Relaxed surfaces of Sc2Te3 (Fddd)

Miller indices refer to the conventional cell with roughly a = 11.7 Å, b = 8.3 Å, c = 24.9 Å. A slab's termination, or an adsorbate's site, needn't be the most stable one. Unless it was free, the lattice is the bulk crystal's, which may come from another functional.

A (001) slab with CO added as an adsorbate (COSc8Te12), relaxed in r2SCAN with the first 13 atoms held:
22
Lattice="7.1955 0 0 -2.3811 6.7901 0 0 0 25.2146" pbc="T T F"
Te 5.24 0.106 6.098
Te 0.765 3.289 6.098
Sc 3.002 1.698 6.639
Sc -0.595 1.698 8.141
Sc 1.812 5.093 8.122
Te 4.246 3.476 8.371
Te -0.622 6.709 8.371
Te 5.388 0.02 10.255
Te 0.617 3.375 10.255
Sc 3.002 1.698 10.437
Sc -0.595 1.698 12.277
Te 1.79 0.02 12.46
Te 4.215 3.375 12.46
Te 0.656 3.49 14.346
Te 2.978 6.714 14.366
Sc 3.026 1.69 14.565
Sc 5.396 5.117 14.582
Sc -0.565 1.744 16.109
Te 1.678 0.085 16.606
Te 4.331 3.319 16.604
C 0.233 2.857 18.046
O 0.636 3.428 18.931

A (001) slab with CO added as an adsorbate (COSc8Te12), relaxed in r2SCAN with the first 13 atoms held:
22
Lattice="7.1955 0 0 -2.3811 6.7901 0 0 0 25.2146" pbc="T T F"
Te 5.24 0.106 6.098
Te 0.765 3.289 6.098
Sc 3.002 1.698 6.639
Sc -0.595 1.698 8.141
Sc 1.812 5.093 8.122
Te 4.246 3.476 8.371
Te -0.622 6.709 8.371
Te 5.388 0.02 10.255
Te 0.617 3.375 10.255
Sc 3.002 1.698 10.437
Sc -0.595 1.698 12.277
Te 1.79 0.02 12.46
Te 4.215 3.375 12.46
Te 0.654 3.484 14.328
Te 3.011 6.76 14.417
Sc 3.025 1.694 14.562
Sc -1.793 5.115 14.579
Sc -0.535 1.785 16.159
Te 1.677 0.076 16.596
Te 4.322 3.314 16.593
O 0.388 3.071 18.065
C 0.923 3.834 18.71
